Relaxed structures: P6/mmm TiB2(0001) on Pnma ZrGe(001)

7 cells of TiB2(0001) on 2 of ZrGe(001), with [1-540] along [010]; the film is strained by +2.1% and −2.5% in the plane and +0.2% along its normal. The learned potential PET-MAD placed the film on the substrate, for up to three pairs of terminations. DFT then relaxed up to 6 Å on each side of the interface, with the rest of the substrate held and the rest of the film rigid, and the same atoms of each slab alone.

The interface (56 B, 20 Ge, 28 Ti and 20 Zr atoms), relaxed in r2SCAN+rVV10:
124
Lattice="-7.8054 0 0 -3.9027 -7.0806 0 0 0 38.4" pbc="T T F"
Ge -8.777 -6.798 6.577
Ge -4.874 -6.798 6.577
Zr -6.827 -4.962 6.651
Zr -2.925 -4.962 6.651
Ge -8.775 -3.121 7.177
Ge -4.873 -3.121 7.177
Zr -6.827 -1.252 7.752
Zr -2.924 -1.252 7.752
Zr -8.779 -5.785 9.192
Zr -4.876 -5.785 9.192
Ge -6.83 -3.823 9.236
Ge -2.927 -3.823 9.236
Ge -6.826 -0.32 10.339
Ge -2.923 -0.32 10.339
Zr -8.778 -2.27 10.44
Zr -4.876 -2.27 10.44
Zr -6.83 -4.79 11.856
Zr -2.927 -4.79 11.856
Ge -8.781 -6.739 11.97
Ge -4.878 -6.739 11.97
Ge -8.781 -3.198 13.028
Ge -4.878 -3.198 13.028
Zr -6.83 -1.25 13.142
Zr -2.927 -1.25 13.142
Zr -8.804 -5.856 14.524
Zr -4.9 -5.862 14.563
Ge -6.841 -3.913 14.739
Ge -2.934 -3.905 14.746
Ge -6.822 -0.26 15.744
Ge -2.956 -0.256 15.728
Zr -8.782 -2.297 15.833
Zr -4.883 -2.291 15.796
Zr -2.904 -4.728 17.446
Zr -6.871 -4.773 17.454
Zr -6.898 -1.155 18.229
Zr -2.854 -1.111 18.217
Ge -4.836 -2.939 18.491
Ge -8.811 -3.1 18.596
Ge -8.866 -6.367 18.722
Ge -4.908 -6.085 18.735
Ti -11.116 -6.061 20.728
Ti -8.411 -4.933 20.747
Ti -5.609 -4.015 20.702
Ti -2.843 -2.961 20.681
Ti -5.051 -0.985 20.715
Ti -6.183 -6.975 20.773
Ti -7.879 -1.947 20.783
B -7.846 -6.681 22.297
B -9.51 -6.343 22.301
B -5.044 -5.675 22.297
B -6.73 -5.326 22.286
B -10.07 -4.657 22.276
B -3.941 -4.328 22.259
B -7.285 -3.644 22.285
B -8.971 -3.298 22.298
B -4.498 -2.647 22.277
B -6.171 -2.302 22.287
B -1.72 -1.62 22.295
B -3.395 -1.286 22.289
B -6.714 -0.62 22.3
B -0.594 -0.268 22.299
Ti -6.173 -7.017 23.908
Ti -3.379 -6.003 23.909
Ti -8.4 -4.993 23.909
Ti -5.607 -3.986 23.902
Ti -2.831 -2.977 23.906
Ti -7.843 -1.965 23.908
Ti -5.054 -0.954 23.912
B -7.84 -6.683 25.519
B -9.518 -6.344 25.518
B -5.052 -5.672 25.519
B -6.731 -5.333 25.518
B -10.07 -4.66 25.519
B -3.943 -4.321 25.518
B -7.282 -3.649 25.519
B -8.961 -3.31 25.518
B -4.494 -2.637 25.519
B -6.173 -2.298 25.518
B -1.707 -1.626 25.519
B -3.386 -1.287 25.518
B -6.724 -0.614 25.519
B -0.598 -0.275 25.518
Ti -6.17 -7.02 27.131
Ti -3.383 -6.008 27.131
Ti -8.4 -4.997 27.131
Ti -5.613 -3.985 27.131
Ti -2.825 -2.974 27.131
Ti -7.843 -1.962 27.131
Ti -5.055 -0.951 27.131
B -7.84 -6.684 28.733
B -9.519 -6.345 28.733
B -5.053 -5.673 28.733
B -6.731 -5.333 28.733
B -10.071 -4.661 28.733
B -3.943 -4.322 28.733
B -7.283 -3.65 28.733
B -8.961 -3.31 28.733
B -4.495 -2.638 28.733
B -6.173 -2.299 28.733
B -1.708 -1.627 28.733
B -3.386 -1.287 28.733
B -6.725 -0.615 28.733
B -0.598 -0.276 28.733
Ti -6.172 -7.022 30.372
Ti -3.385 -6.011 30.372
Ti -8.402 -4.999 30.372
Ti -5.615 -3.988 30.372
Ti -2.827 -2.976 30.372
Ti -7.845 -1.965 30.372
Ti -5.057 -0.953 30.372
B -7.845 -6.685 31.876
B -9.518 -6.346 31.875
B -5.058 -5.674 31.876
B -6.731 -5.335 31.875
B -10.075 -4.662 31.876
B -3.943 -4.323 31.875
B -7.288 -3.651 31.876
B -8.961 -3.312 31.875
B -4.5 -2.639 31.876
B -6.173 -2.3 31.875
B -1.712 -1.628 31.876
B -3.386 -1.289 31.875
B -6.73 -0.616 31.876
B -0.598 -0.277 31.875

The strained slab of P6/mmm TiB2(0001) alone (56 B and 28 Ti atoms), relaxed in r2SCAN+rVV10:
84
Lattice="-7.8054 0 0 -3.9027 -7.0806 0 0 0 25.6" pbc="T T F"
Ti -6.168 -7.058 7.256
Ti -3.38 -6.047 7.256
Ti -8.398 -5.035 7.256
Ti -5.61 -4.024 7.256
Ti -2.822 -3.012 7.256
Ti -7.84 -2.001 7.256
Ti -5.052 -0.989 7.256
B -7.839 -6.725 8.791
B -9.514 -6.38 8.791
B -5.051 -5.713 8.791
B -6.726 -5.369 8.791
B -10.069 -4.702 8.791
B -3.939 -4.357 8.791
B -7.281 -3.69 8.791
B -8.957 -3.346 8.791
B -4.493 -2.679 8.791
B -6.169 -2.334 8.791
B -1.706 -1.667 8.791
B -3.381 -1.323 8.791
B -6.724 -0.656 8.791
B -0.594 -0.311 8.791
Ti -6.167 -7.058 10.408
Ti -3.38 -6.047 10.408
Ti -8.398 -5.035 10.408
Ti -5.61 -4.024 10.408
Ti -2.822 -3.012 10.408
Ti -7.84 -2.001 10.408
Ti -5.052 -0.989 10.408
B -7.837 -6.722 12.022
B -9.516 -6.383 12.021
B -5.049 -5.71 12.022
B -6.728 -5.372 12.021
B -10.067 -4.699 12.022
B -3.94 -4.36 12.021
B -7.279 -3.688 12.022
B -8.958 -3.349 12.021
B -4.492 -2.676 12.022
B -6.17 -2.337 12.021
B -1.704 -1.665 12.022
B -3.383 -1.325 12.021
B -6.722 -0.653 12.022
B -0.595 -0.314 12.021
Ti -6.168 -7.059 13.634
Ti -3.38 -6.047 13.634
Ti -8.398 -5.036 13.634
Ti -5.61 -4.024 13.634
Ti -2.822 -3.013 13.634
Ti -7.84 -2.001 13.634
Ti -5.053 -0.99 13.634
B -7.838 -6.723 15.237
B -9.516 -6.383 15.236
B -5.05 -5.712 15.237
B -6.728 -5.372 15.236
B -10.068 -4.7 15.237
B -3.941 -4.36 15.236
B -7.28 -3.689 15.237
B -8.958 -3.349 15.236
B -4.492 -2.677 15.237
B -6.171 -2.337 15.236
B -1.705 -1.666 15.237
B -3.383 -1.326 15.236
B -6.723 -0.654 15.237
B -0.595 -0.314 15.236
Ti -6.169 -7.061 16.875
Ti -3.382 -6.05 16.875
Ti -8.4 -5.038 16.875
Ti -5.612 -4.027 16.875
Ti -2.824 -3.015 16.875
Ti -7.842 -2.003 16.875
Ti -5.054 -0.992 16.875
B -7.842 -6.724 18.379
B -9.515 -6.385 18.379
B -5.055 -5.712 18.379
B -6.728 -5.374 18.379
B -10.072 -4.701 18.379
B -3.94 -4.362 18.379
B -7.285 -3.689 18.379
B -8.958 -3.351 18.379
B -4.497 -2.678 18.379
B -6.17 -2.339 18.379
B -1.71 -1.666 18.379
B -3.383 -1.328 18.379
B -6.727 -0.655 18.379
B -0.595 -0.316 18.379

The interface (56 B, 20 Ge, 28 Ti and 20 Zr atoms), relaxed in r2SCAN+rVV10:
124
Lattice="-7.8054 0 0 -3.9027 -7.0806 0 0 0 38.4" pbc="T T F"
Ge -8.777 -6.798 6.727
Ge -4.874 -6.798 6.727
Zr -6.827 -4.962 6.801
Zr -2.925 -4.962 6.801
Ge -8.775 -3.121 7.328
Ge -4.873 -3.121 7.328
Zr -6.827 -1.252 7.902
Zr -2.924 -1.252 7.902
Zr -8.779 -5.785 9.342
Zr -4.876 -5.785 9.342
Ge -6.83 -3.823 9.387
Ge -2.927 -3.823 9.387
Ge -6.826 -0.32 10.49
Ge -2.923 -0.32 10.49
Zr -8.778 -2.27 10.59
Zr -4.876 -2.27 10.59
Zr -6.83 -4.79 12.006
Zr -2.927 -4.79 12.006
Ge -8.781 -6.739 12.121
Ge -4.878 -6.739 12.121
Ge -8.781 -3.198 13.178
Ge -4.878 -3.198 13.178
Zr -6.83 -1.25 13.293
Zr -2.927 -1.25 13.293
Zr -8.777 -5.796 14.686
Zr -4.874 -5.787 14.682
Ge -6.825 -3.876 14.912
Ge -2.921 -3.887 14.977
Ge -6.792 -0.287 15.839
Zr -8.77 -2.193 15.933
Ge -2.933 -0.3 15.863
Zr -4.882 -2.262 16.035
Ge -8.709 -6.712 17.541
Ge -4.788 -6.571 17.456
Zr -6.786 -4.83 17.495
Ge -8.529 -3.116 18.433
Zr -2.745 -4.808 18.618
Ge -4.955 -3.168 18.64
Zr -2.694 -1.317 18.613
Zr -6.896 -0.983 18.716
B -9.938 -6.435 20.502
B -3.821 -6.105 20.468
B -7.164 -5.402 20.464
B -8.838 -5.084 20.52
B -4.382 -4.425 20.511
B -6.075 -4.075 20.453
B -9.422 -3.393 20.473
B -3.304 -3.016 20.529
B -8.281 -2.045 20.479
B -1.053 -0.361 20.475
B -6.631 -7.063 20.582
B -6.58 -2.381 20.641
B -3.845 -1.331 20.666
B -5.487 -1.02 20.662
Ti -8.276 -6.731 22.139
Ti -5.487 -5.74 22.091
Ti -2.709 -4.731 22.09
Ti -7.728 -3.726 22.107
Ti -2.144 -1.693 22.109
Ti -7.173 -0.675 22.121
Ti -4.934 -2.712 22.168
B -9.952 -6.412 23.727
B -3.826 -6.076 23.723
B -7.16 -5.405 23.723
B -8.843 -5.058 23.729
B -4.371 -4.401 23.727
B -6.053 -4.055 23.72
B -9.391 -3.382 23.721
B -3.262 -3.042 23.732
B -6.608 -2.371 23.74
B -8.285 -2.03 23.724
B -3.814 -1.354 23.734
B -5.498 -1.016 23.735
B -1.029 -0.347 23.725
B -2.706 -0.003 23.73
Ti -8.28 -6.751 25.332
Ti -5.492 -5.74 25.332
Ti -2.705 -4.728 25.332
Ti -7.722 -3.717 25.332
Ti -4.935 -2.705 25.332
Ti -2.147 -1.694 25.332
Ti -7.165 -0.682 25.332
B -9.949 -6.415 26.945
B -3.823 -6.076 26.944
B -7.162 -5.403 26.945
B -8.841 -5.064 26.944
B -4.374 -4.392 26.945
B -6.053 -4.053 26.944
B -9.392 -3.38 26.945
B -3.265 -3.041 26.944
B -6.604 -2.369 26.945
B -8.283 -2.03 26.944
B -3.817 -1.357 26.945
B -5.495 -1.018 26.944
B -1.029 -0.346 26.945
B -2.708 -0.007 26.944
Ti -8.281 -6.751 28.539
Ti -5.493 -5.74 28.539
Ti -2.706 -4.728 28.539
Ti -7.723 -3.717 28.539
Ti -4.936 -2.705 28.539
Ti -2.148 -1.694 28.539
Ti -7.166 -0.682 28.539
B -9.95 -6.417 30.169
B -3.826 -6.075 30.169
B -7.162 -5.405 30.169
B -8.844 -5.064 30.169
B -4.375 -4.394 30.169
B -6.057 -4.052 30.169
B -9.392 -3.382 30.169
B -3.269 -3.041 30.169
B -6.605 -2.371 30.169
B -8.287 -2.029 30.169
B -3.817 -1.359 30.169
B -5.499 -1.018 30.169
B -1.029 -0.348 30.169
B -2.711 -0.006 30.169
Ti -8.283 -6.753 31.745
Ti -5.495 -5.741 31.745
Ti -2.707 -4.73 31.745
Ti -7.725 -3.718 31.745
Ti -4.937 -2.707 31.745
Ti -2.15 -1.695 31.745
Ti -7.167 -0.684 31.745

The strained slab of P6/mmm TiB2(0001) alone (56 B and 28 Ti atoms), relaxed in r2SCAN+rVV10:
84
Lattice="-7.8054 0 0 -3.9027 -7.0806 0 0 0 25.6" pbc="T T F"
B -9.923 -6.425 7.207
B -3.783 -6.088 7.207
B -7.135 -5.414 7.208
B -8.801 -5.076 7.208
B -4.348 -4.402 7.207
B -6.013 -4.065 7.207
B -9.365 -3.39 7.207
B -3.226 -3.053 7.208
B -6.578 -2.379 7.207
B -8.243 -2.042 7.207
B -3.79 -1.367 7.207
B -5.456 -1.03 7.207
B -1.002 -0.356 7.208
B -2.668 -0.019 7.207
Ti -8.247 -6.762 8.702
Ti -5.459 -5.751 8.702
Ti -2.671 -4.739 8.702
Ti -7.689 -3.728 8.702
Ti -4.902 -2.716 8.702
Ti -2.114 -1.705 8.702
Ti -7.132 -0.693 8.702
B -9.916 -6.43 10.354
B -3.789 -6.083 10.354
B -7.129 -5.418 10.355
B -8.807 -5.072 10.354
B -4.341 -4.407 10.355
B -6.019 -4.061 10.354
B -9.359 -3.395 10.355
B -3.232 -3.049 10.354
B -6.571 -2.384 10.355
B -8.249 -2.038 10.354
B -3.784 -1.372 10.355
B -5.462 -1.026 10.354
B -0.996 -0.361 10.355
B -2.674 -0.014 10.354
Ti -8.246 -6.762 11.966
Ti -5.459 -5.751 11.966
Ti -2.671 -4.739 11.966
Ti -7.689 -3.728 11.966
Ti -4.901 -2.716 11.966
Ti -2.114 -1.705 11.966
Ti -7.131 -0.693 11.966
B -9.916 -6.426 13.58
B -3.789 -6.087 13.579
B -7.128 -5.414 13.58
B -8.807 -5.075 13.579
B -4.34 -4.402 13.58
B -6.019 -4.064 13.579
B -9.358 -3.391 13.58
B -3.232 -3.052 13.579
B -6.571 -2.379 13.58
B -8.249 -2.041 13.579
B -3.783 -1.368 13.58
B -5.462 -1.029 13.579
B -0.995 -0.356 13.58
B -2.674 -0.018 13.579
Ti -8.247 -6.762 15.174
Ti -5.46 -5.751 15.174
Ti -2.672 -4.739 15.174
Ti -7.69 -3.728 15.174
Ti -4.902 -2.716 15.174
Ti -2.115 -1.705 15.174
Ti -7.132 -0.693 15.174
B -9.916 -6.427 16.803
B -3.793 -6.086 16.803
B -7.129 -5.416 16.803
B -8.811 -5.075 16.803
B -4.341 -4.404 16.803
B -6.023 -4.063 16.803
B -9.359 -3.393 16.803
B -3.235 -3.052 16.803
B -6.571 -2.381 16.803
B -8.253 -2.04 16.803
B -3.784 -1.37 16.803
B -5.466 -1.029 16.803
B -0.996 -0.358 16.803
B -2.678 -0.017 16.803
Ti -8.249 -6.763 18.379
Ti -5.461 -5.752 18.379
Ti -2.674 -4.74 18.379
Ti -7.691 -3.729 18.379
Ti -4.904 -2.717 18.379
Ti -2.116 -1.706 18.379
Ti -7.134 -0.694 18.379
